Relaxed crystal structures

InOCl (Pmmn), relaxed in vdW-DF-cx:
{"group": "Pmmn", "origin": 2, "cell": {"a": 3.534, "b": 4.107, "c": 8.299}, "sites": [["In", "2a", 0.25, 0.25, 0.1205], ["O", "2b", 0.25, 0.75, 0.045], ["Cl", "2b", 0.25, 0.75, 0.6614]]}

InBO3 (R-3c), relaxed in vdW-DF-cx:
{"group": "R-3c", "cell": {"a": 4.863, "c": 15.444}, "sites": [["In", "6b", 0, 0, 0], ["B", "6a", 0, 0, 0.25], ["O", "18e", 0.2848, 0, 0.25]]}

InGaO3 (P63/mmc), relaxed in vdW-DF-cx:
{"group": "P6_3/mmc", "cell": {"a": 3.333, "c": 12.096}, "sites": [["In", "2a", 0, 0, 0], ["Ga", "2c", "1/3", "2/3", 0.25], ["O", "2b", 0, 0, 0.25], ["O", "4f", "1/3", "2/3", 0.0872]]}

MgIn2O2Cl4 (C2/m), relaxed in vdW-DF-cx:
{"group": "C2/m", "cell": {"a": 12.7, "b": 3.533, "c": 8.581, "beta": 109.43}, "sites": [["Mg", "2a", 0, 0, 0], ["In", "4i", 0.3281, 0, 0.158], ["O", "4i", 0.841, 0, 0.0094], ["Cl", "4i", 0.5423, 0, 0.2234], ["Cl", "4i", 0.8308, 0, 0.3713]]}

CaIn2O2Cl4 (C2/m), relaxed in vdW-DF-cx:
{"group": "C2/m", "cell": {"a": 13.649, "b": 3.593, "c": 8.55, "beta": 109.44}, "sites": [["Ca", "2a", 0, 0, 0], ["In", "4i", 0.3223, 0, 0.1569], ["O", "4i", 0.8344, 0, 0.0103], ["Cl", "4i", 0.524, 0, 0.2486], ["Cl", "4i", 0.8113, 0, 0.362]]}

ZnIn2O2Cl4 (C2/m), relaxed in vdW-DF-cx:
{"group": "C2/m", "cell": {"a": 12.527, "b": 3.526, "c": 8.576, "beta": 109.34}, "sites": [["Zn", "2a", 0, 0, 0], ["In", "4i", 0.3299, 0, 0.1604], ["O", "4i", 0.8415, 0, 0.0103], ["Cl", "4i", 0.5445, 0, 0.2223], ["Cl", "4i", 0.8324, 0, 0.3736]]}
